Relaxed structures: Sr2NiPoO6

In Sr2NiPoO6, one O atom in 18 (5-fold site) was replaced by N, S or Se. All runs used one cell of 30 atoms, in which the atoms and the lattice relaxed.

Sr2NiPoO6 (C2/m), relaxed in r2SCAN:
{"group": "C2/m", "cell": {"a": 9.792, "b": 5.654, "c": 5.718, "beta": 125.17}, "sites": [["Ni", "2a", 0, 0, 0], ["O", "4i", 0.2352, 0, 0.292], ["O", "8j", 0.0309, 0.237, 0.7965], ["Po", "2d", 0, 0.5, 0.5], ["Sr", "4i", 0.2472, 0.5, 0.2418]]}

Sr2NiPoO6 (C2/m), relaxed in PBEsol:
{"group": "C2/m", "cell": {"a": 9.757, "b": 5.629, "c": 5.707, "beta": 125.16}, "sites": [["Ni", "2a", 0, 0, 0], ["O", "4i", 0.2341, 0, 0.2949], ["O", "8j", 0.0332, 0.2365, 0.7998], ["Po", "2d", 0, 0.5, 0.5], ["Sr", "4i", 0.2473, 0.5, 0.2417]]}

Sr2NiPoO6 (C2/m), relaxed in r2SCAN+rVV10:
{"group": "C2/m", "cell": {"a": 9.763, "b": 5.633, "c": 5.699, "beta": 125.26}, "sites": [["Ni", "2a", 0, 0, 0], ["O", "4i", 0.235, 0, 0.2903], ["O", "8j", 0.0302, 0.2363, 0.7957], ["Po", "2d", 0, 0.5, 0.5], ["Sr", "4i", 0.2474, 0.5, 0.243]]}

Sr2NiPoO6 (C2/m), relaxed in PBEsol0:
{"group": "C2/m", "cell": {"a": 9.676, "b": 5.59, "c": 5.642, "beta": 125.15}, "sites": [["Ni", "2a", 0, 0, 0], ["O", "4i", 0.2333, 0, 0.2859], ["O", "8j", 0.0285, 0.2353, 0.7966], ["Po", "2d", 0, 0.5, 0.5], ["Sr", "4i", 0.2478, 0.5, 0.2433]]}

N substituting for O (5-fold site) in Sr2NiPoO6 (C2/m), 1 in 18, spin-polarized, relaxed in r2SCAN:
30
Lattice="-3.3102 0 4.684 6.4861 0 4.7228 4.8982 8.4626 0.0194" pbc="T T T"
Ni 0.02 0 0.021
O 3.912 7.125 0.961
Sr 1.616 2.844 1.147
N 1.26 0 1.372
Po 3.245 0 2.367
Po 3.253 5.641 2.367
O 0.253 2.826 3.326
O 5.151 5.636 3.346
Sr -0.039 0 3.6
Sr 4.874 2.818 3.582
O 2.57 4.151 3.743
O 2.584 1.465 3.769
O 7.468 4.312 3.763
O 7.483 6.998 3.789
O 2.572 7.124 3.757
Ni 1.592 2.815 4.708
Ni 6.49 5.647 4.727
O 0.588 1.495 5.641
O 5.5 1.337 5.664
O 0.635 4.166 5.655
O 5.533 4.297 5.674
O 5.487 6.968 5.661
Sr 3.219 0 5.844
Sr 3.204 5.618 5.851
O 2.928 2.811 6.076
O 7.827 5.652 6.096
Po 4.841 2.822 7.07
O 1.795 0 7.966
Sr 6.462 5.645 8.285
O 4.16 1.339 8.46

N substituting for O (5-fold site) in Sr2NiPoO6 (C2/m), 1 in 18, spin-polarized, relaxed in PBEsol:
30
Lattice="-3.297 0 4.6788 6.4469 0 4.7082 4.8719 8.429 0.0147" pbc="T T T"
Ni 0.036 0 0.036
O 3.883 7.097 0.946
Sr 1.602 2.834 1.135
N 1.259 0 1.401
Po 3.202 0 2.341
Po 3.236 5.614 2.358
O 0.274 2.83 3.297
O 5.146 5.599 3.311
Sr -0.061 0 3.598
Sr 4.85 2.793 3.577
O 2.584 1.461 3.785
O 2.574 4.127 3.752
O 7.446 4.302 3.766
O 7.456 6.968 3.799
O 2.558 7.091 3.76
Ni 1.58 2.802 4.695
Ni 6.451 5.627 4.71
O 5.458 1.332 5.639
O 0.546 1.498 5.604
O 0.614 4.154 5.626
O 5.485 4.275 5.641
O 5.418 6.931 5.619
Sr 3.2 0 5.827
Sr 3.177 5.595 5.828
O 2.887 2.788 6.082
O 7.759 5.641 6.097
Po 4.811 2.815 7.052
O 1.796 0 7.944
Sr 6.425 5.636 8.27
O 4.133 1.338 8.453

N substituting for O (5-fold site) in Sr2NiPoO6 (C2/m), 1 in 18, spin-polarized, relaxed in r2SCAN+rVV10:
30
Lattice="-3.3036 0 4.6704 6.4601 0 4.6999 4.8818 8.4347 0.0147" pbc="T T T"
Ni 0.021 0 0.021
O 3.898 7.101 0.952
Sr 1.609 2.838 1.144
N 1.254 0 1.38
Po 3.227 0 2.353
Po 3.24 5.625 2.353
O 0.249 2.818 3.317
O 5.131 5.617 3.332
Sr -0.038 0 3.59
Sr 4.855 2.809 3.56
O 2.555 4.134 3.721
O 7.437 4.301 3.735
O 2.556 7.1 3.739
O 2.569 1.457 3.754
O 7.451 6.978 3.769
Ni 1.583 2.807 4.689
Ni 6.464 5.628 4.703
O 5.476 1.334 5.637
O 0.583 1.491 5.626
O 0.633 4.154 5.634
O 5.515 4.28 5.649
O 5.465 6.943 5.641
Sr 3.201 0 5.824
Sr 3.187 5.596 5.829
O 2.914 2.804 6.049
O 7.796 5.63 6.063
Po 4.818 2.81 7.038
O 1.784 0 7.942
Sr 6.433 5.626 8.245
O 4.134 1.335 8.424

S substituting for O (5-fold site) in Sr2NiPoO6 (C2/m), 1 in 18, relaxed in r2SCAN:
30
Lattice="-3.2312 0 4.7451 6.6828 0 5.0319 4.957 8.4352 0.1434" pbc="T T T"
O 3.726 7.106 0.832
Sr 1.773 2.971 1.127
S 1.11 0 1.518
Po 3.376 5.705 2.465
Po 3.426 0 2.661
O 0.327 2.801 3.619
Sr 5.041 2.904 3.779
O 2.725 4.129 3.849
O 5.284 5.634 3.763
O 2.638 7.097 3.905
O 2.72 1.456 4.03
O 7.682 4.306 3.993
Sr -0.007 0 4.101
O 7.677 6.98 4.174
Ni 1.763 2.834 4.889
Ni 6.72 5.602 5.033
O 5.452 1.329 5.721
O 0.892 4.225 5.828
Sr 3.33 0 6.044
O 0.815 1.539 5.969
O 5.849 4.211 5.972
Sr 3.499 5.464 6.015
O 5.772 6.896 6.113
O 3.239 2.911 6.383
O 8.196 5.524 6.526
Po 5.102 2.73 7.354
O 2.08 0 8.142
Sr 6.767 5.531 8.667
O 4.364 1.338 8.794
Ni 3.259 0 9.625

S substituting for O (5-fold site) in Sr2NiPoO6 (C2/m), 1 in 18, relaxed in PBEsol:
30
Lattice="-3.22 0 4.7418 6.6274 0 5.0064 4.9237 8.4096 0.1323" pbc="T T T"
O 3.688 7.089 0.812
Sr 1.768 2.969 1.136
S 1.076 0 1.537
Po 3.364 5.694 2.462
Po 3.403 0 2.639
O 0.308 2.806 3.584
O 5.232 5.604 3.716
Sr 5.001 2.895 3.763
O 2.708 4.114 3.84
O 2.642 7.069 3.939
O 2.695 1.456 4.013
O 7.632 4.296 3.973
Sr -0.029 0 4.101
O 7.618 6.954 4.146
Ni 1.753 2.827 4.881
Ni 6.677 5.583 5.013
O 5.392 1.32 5.686
O 0.864 4.222 5.8
O 0.772 1.54 5.94
O 5.788 4.187 5.932
Sr 3.295 0 5.997
Sr 3.471 5.44 6.01
O 5.696 6.87 6.072
O 3.167 2.898 6.354
O 8.091 5.512 6.486
Po 5.067 2.716 7.336
O 2.095 0 8.092
Sr 6.705 5.515 8.637
O 4.345 1.34 8.813
Ni 3.227 0 9.603

S substituting for O (5-fold site) in Sr2NiPoO6 (C2/m), 1 in 18, relaxed in r2SCAN+rVV10:
30
Lattice="-3.2236 0 4.7273 6.6508 0 5.0019 4.9372 8.4114 0.1373" pbc="T T T"
O 3.717 7.087 0.83
Sr 1.764 2.963 1.14
S 1.103 0 1.515
Po 3.365 5.689 2.455
Po 3.409 0 2.645
O 0.321 2.787 3.582
O 5.258 5.625 3.72
Sr 5.013 2.893 3.757
O 2.707 4.121 3.829
O 2.623 7.076 3.889
O 2.716 1.458 4.007
O 7.644 4.291 3.967
Sr -0.019 0 4.077
O 7.653 6.953 4.144
Ni 1.755 2.825 4.869
Ni 6.692 5.586 5.006
O 5.43 1.324 5.694
O 0.876 4.21 5.8
O 0.807 1.534 5.939
O 5.813 4.201 5.937
Sr 3.315 0 6.014
Sr 3.477 5.448 6.005
O 5.745 6.877 6.077
O 3.205 2.896 6.338
O 8.142 5.515 6.476
Po 5.078 2.722 7.32
O 2.068 0 8.103
Sr 6.727 5.519 8.621
O 4.337 1.336 8.753
Ni 3.237 0 9.579

S substituting for O (5-fold site) in Sr2NiPoO6 (C2/m), 1 in 18, relaxed in PBEsol0:
30
Lattice="-3.1581 0 4.6983 6.6459 0 5.06 4.902 8.3165 0.1809" pbc="T T T"
O 3.675 7.018 0.849
Sr 1.775 2.932 1.114
S 1.089 0 1.455
Po 3.341 5.636 2.471
Po 3.382 0 2.675
O 0.405 2.753 3.661
Sr 5.007 2.858 3.815
O 5.307 5.564 3.842
O 2.734 4.071 3.873
O 2.607 7.005 3.889
O 2.735 1.441 4.049
Sr 0.048 0 4.076
O 7.636 4.245 4.054
O 7.637 6.875 4.23
Ni 6.422 0 4.89
Ni 1.775 2.799 4.878
Ni 6.677 5.518 5.059
O 5.419 1.299 5.728
O 0.938 4.154 5.795
O 0.86 1.528 5.929
Sr 3.322 0 6.034
O 5.84 4.162 5.976
Sr 3.519 5.384 5.993
O 5.762 6.788 6.11
O 3.277 2.878 6.418
O 8.179 5.438 6.599
Po 5.085 2.681 7.35
O 2.067 0 8.102
Sr 6.75 5.459 8.694
O 4.351 1.311 8.768

S substituting for O (5-fold site) in Sr2NiPoO6 (C2/m), 1 in 18, relaxed in HSE06:
30
Lattice="-3.132 0 4.7476 6.8405 0 5.2815 4.9863 8.3532 0.267" pbc="T T T"
O 3.735 7.057 0.948
Sr 1.816 2.959 1.143
S 1.115 0 1.506
Po 3.441 5.648 2.601
Po 3.48 0 2.772
O 0.505 2.766 3.701
Sr 5.155 2.834 4.045
O 2.897 4.079 4.034
O 5.491 5.587 3.968
O 2.746 7.022 4.043
Sr 0.08 0 4.159
O 2.886 1.45 4.183
O 7.883 4.274 4.301
O 7.872 6.903 4.45
Ni 1.838 2.807 4.944
Ni 6.618 0 5.129
Ni 6.824 5.546 5.211
O 1.002 4.164 5.873
O 5.59 1.296 5.963
O 0.926 1.527 6.009
O 5.988 4.189 6.14
Sr 3.471 0 6.191
Sr 3.67 5.394 6.158
O 5.912 6.826 6.276
O 3.493 2.888 6.746
O 8.48 5.465 7.013
Po 5.296 2.705 7.616
O 2.192 0 8.293
O 4.601 1.332 9.057
Sr 7.009 5.519 9.059

Se substituting for O (5-fold site) in Sr2NiPoO6 (C2/m), 1 in 18, relaxed in r2SCAN:
30
Lattice="-3.1746 0 4.8095 6.7826 0 5.2432 4.9786 8.3811 0.2169" pbc="T T T"
Sr 1.838 3.011 1.092
Se 0.999 0 1.619
Po 3.436 5.705 2.547
Po 3.474 0 2.791
O 0.395 2.801 3.81
Sr 5.134 2.889 3.937
O 2.833 4.104 3.973
O 5.374 5.58 4.027
O 2.7 7.047 4.036
O 2.782 1.434 4.181
O 7.811 4.277 4.19
Sr 0.041 0 4.309
O 7.761 6.947 4.398
Ni 1.83 2.83 5.006
Ni 6.808 5.551 5.222
O 5.473 1.316 5.852
O 1.037 4.231 5.962
O 0.908 1.547 6.129
Sr 3.642 5.37 6.119
O 10.452 7.065 6.069
Sr 3.377 0 6.188
O 6.016 4.15 6.179
O 5.887 6.834 6.345
O 3.411 2.887 6.65
O 8.39 5.494 6.867
Po 5.24 2.676 7.573
O 2.192 0 8.321
Sr 6.938 5.492 8.963
O 4.504 1.334 9.062
Ni 3.355 0 9.841

Se substituting for O (5-fold site) in Sr2NiPoO6 (C2/m), 1 in 18, relaxed in PBEsol:
30
Lattice="-3.1775 0 4.8054 6.6855 0 5.1706 4.9315 8.3635 0.1826" pbc="T T T"
Sr 1.826 3.011 1.098
Se 0.944 0 1.648
Po 3.409 5.702 2.52
Po 3.433 0 2.739
O 0.341 2.813 3.762
Sr 5.068 2.888 3.876
O 2.789 4.096 3.938
O 5.273 5.55 3.945
O 2.725 1.446 4.123
O 7.721 4.268 4.121
O 2.68 7.026 4.053
Sr -0.029 0 4.298
O 7.656 6.918 4.305
Ni 1.799 2.827 4.975
Ni 6.73 5.537 5.157
O 5.373 1.307 5.775
O 0.991 4.239 5.925
O 10.304 7.057 5.958
Sr 3.3 0 6.103
O 0.839 1.544 6.08
O 5.922 4.124 6.108
Sr 3.58 5.353 6.086
O 5.771 6.819 6.262
O 3.295 2.872 6.567
O 8.226 5.491 6.749
Po 5.163 2.661 7.508
O 2.172 0 8.235
Sr 6.822 5.475 8.864
O 4.434 1.338 9.041
Ni 3.271 0 9.773

Se substituting for O (5-fold site) in Sr2NiPoO6 (C2/m), 1 in 18, relaxed in r2SCAN+rVV10:
30
Lattice="-3.1727 0 4.7902 6.7338 0 5.1927 4.9532 8.3629 0.2012" pbc="T T T"
Sr 1.823 3.003 1.108
Se 0.98 0 1.625
Po 3.419 5.694 2.528
Po 3.449 0 2.763
O 0.382 2.792 3.76
Sr 5.093 2.88 3.896
O 2.807 4.097 3.935
O 5.336 5.571 3.961
O 2.683 7.031 4.016
O 2.764 1.438 4.141
Sr 0.013 0 4.286
O 7.718 6.924 4.342
Ni 1.811 2.823 4.973
Ni 6.764 5.54 5.174
O 5.431 1.31 5.804
O 1.009 4.224 5.919
O 10.384 7.052 6.005
Sr 3.345 0 6.142
O 0.885 1.548 6.091
O 5.962 4.139 6.12
Sr 3.604 5.36 6.1
O 5.839 6.815 6.292
O 3.361 2.873 6.588
O 8.314 5.49 6.79
Po 5.199 2.669 7.52
O 2.169 0 8.262
O 4.587 4.266 8.927
Sr 6.874 5.483 8.888
O 4.463 1.332 9.007
Ni 3.313 0 9.775

Se substituting for O (5-fold site) in Sr2NiPoO6 (C2/m), 1 in 18, relaxed in HSE06:
30
Lattice="-3.0749 0 4.7984 6.9853 0 5.5056 5.0301 8.3106 0.3536" pbc="T T T"
Sr 1.877 3.005 1.148
Se 1.044 0 1.596
Po 3.529 5.643 2.717
Po 3.544 0 2.908
O 0.586 2.762 3.823
Sr 5.286 2.807 4.24
O 3.033 4.049 4.165
O 5.616 5.549 4.177
O 2.835 6.979 4.171
Sr 0.152 0 4.344
O 2.998 1.432 4.344
O 8.063 4.262 4.519
O 8.028 6.879 4.698
Ni 1.918 2.801 5.046
Ni 6.717 0 5.309
Ni 6.948 5.51 5.4
O 1.127 4.162 5.969
O 5.69 1.279 6.144
O 1.015 1.537 6.137
Sr 3.578 0 6.349
O 6.157 4.149 6.322
Sr 3.832 5.305 6.3
O 6.045 6.774 6.491
O 10.72 7.032 6.497
O 3.687 2.877 7.027
O 8.717 5.434 7.381
Po 5.484 2.668 7.869
O 2.312 0 8.455
O 4.79 1.331 9.323
Sr 7.242 5.503 9.392
